Relaxed crystal structures

Cs2PtBrCl3 (Amm2), relaxed in r2SCAN:
{"group": "Amm2", "cell": {"a": 4.793, "b": 10.851, "c": 10.358}, "sites": [["Cs", "4d", 0, 0.2405, 0], ["Pt", "2b", 0.5, 0, 0.2515], ["Br", "2b", 0.5, 0, 0.4877], ["Cl", "2b", 0.5, 0, 0.0266], ["Cl", "4e", 0.5, 0.2137, 0.2507]]}

K2PtCl6 (Fm-3m), relaxed in r2SCAN:
{"group": "Fm-3m", "cell": {"a": 9.8}, "sites": [["Pt", "4a", 0, 0, 0], ["K", "8c", 0.25, 0.25, 0.25], ["Cl", "24e", 0.2378, 0, 0]]}

BaPtCl6 (F-43m), relaxed in r2SCAN:
{"group": "F-43m", "cell": {"a": 9.642}, "sites": [["Pt", "4a", 0, 0, 0], ["Ba", "4c", 0.25, 0.25, 0.25], ["Cl", "24f", 0.2411, 0, 0]]}

PbPtCl6 (F-43m), relaxed in r2SCAN:
{"group": "F-43m", "cell": {"a": 9.459}, "sites": [["Pt", "4a", 0, 0, 0], ["Pb", "4c", 0.25, 0.25, 0.25], ["Cl", "24f", 0.2444, 0, 0]]}

Cs2HgPtCl6 (I4/mmm), relaxed in r2SCAN:
{"group": "I4/mmm", "cell": {"a": 7.522, "c": 10.873}, "sites": [["Pt", "2a", 0, 0, 0], ["Hg", "2b", 0, 0, 0.5], ["Cs", "4d", 0, 0.5, 0.25], ["Cl", "8h", 0.2177, 0.2177, 0], ["Cl", "4e", 0, 0, 0.2849]]}

Cs2CdPtCl6 (I4/mmm), relaxed in r2SCAN:
{"group": "I4/mmm", "cell": {"a": 7.254, "c": 11.392}, "sites": [["Pt", "2a", 0, 0, 0], ["Cd", "2b", 0, 0, 0.5], ["Cs", "4d", 0, 0.5, 0.25], ["Cl", "8h", 0.2258, 0.2258, 0], ["Cl", "4e", 0, 0, 0.29]]}

Rb2HgPtCl6 (I4/mmm), relaxed in r2SCAN:
{"group": "I4/mmm", "cell": {"a": 7.431, "c": 10.725}, "sites": [["Pt", "2a", 0, 0, 0], ["Hg", "2b", 0, 0, 0.5], ["Rb", "4d", 0, 0.5, 0.25], ["Cl", "8h", 0.2201, 0.2201, 0], ["Cl", "4e", 0, 0, 0.2811]]}

Cs2AgPtCl5 (P4/mmm), relaxed in LDA:
{"group": "P4/mmm", "cell": {"a": 7.089, "c": 4.823}, "sites": [["Pt", "1a", 0, 0, 0], ["Ag", "1c", 0.5, 0.5, 0], ["Cs", "2e", 0, 0.5, 0.5], ["Cl", "4j", 0.2279, 0.2279, 0], ["Cl", "1d", 0.5, 0.5, 0.5]]}

Cs2AgPtCl5 (P4/mmm), relaxed in r2SCAN:
{"group": "P4/mmm", "cell": {"a": 7.384, "c": 4.973}, "sites": [["Pt", "1a", 0, 0, 0], ["Ag", "1c", 0.5, 0.5, 0], ["Cs", "2e", 0, 0.5, 0.5], ["Cl", "4j", 0.2221, 0.2221, 0], ["Cl", "1d", 0.5, 0.5, 0.5]]}

BaPtCl4 (P42/mmc), relaxed in r2SCAN:
{"group": "P4_2/mmc", "cell": {"a": 7.054, "c": 7.744}, "sites": [["Pt", "2e", 0, 0, 0.25], ["Ba", "2c", 0, 0.5, 0], ["Cl", "8n", 0.2321, 0.2321, 0.25]]}

Ag2PtCl6 (P-31m), relaxed in LDA:
{"group": "P-31m", "cell": {"a": 6.116, "c": 5.687}, "sites": [["Pt", "1a", 0, 0, 0], ["Ag", "2d", "1/3", "2/3", 0.5], ["Cl", "6k", 0.3156, 0, 0.2311]]}

CsAgPtCl6 (F-43m), relaxed in LDA:
{"group": "F-43m", "cell": {"a": 9.755}, "sites": [["Pt", "4a", 0, 0, 0], ["Ag", "4b", 0.5, 0.5, 0.5], ["Cs", "4c", 0.25, 0.25, 0.25], ["Cl", "24f", 0.2387, 0, 0]]}

Ag2PtCl6 (P-31m), relaxed in r2SCAN:
{"group": "P-31m", "cell": {"a": 6.293, "c": 5.847}, "sites": [["Pt", "1a", 0, 0, 0], ["Ag", "2d", "1/3", "2/3", 0.5], ["Cl", "6k", 0.3088, 0, 0.2284]]}
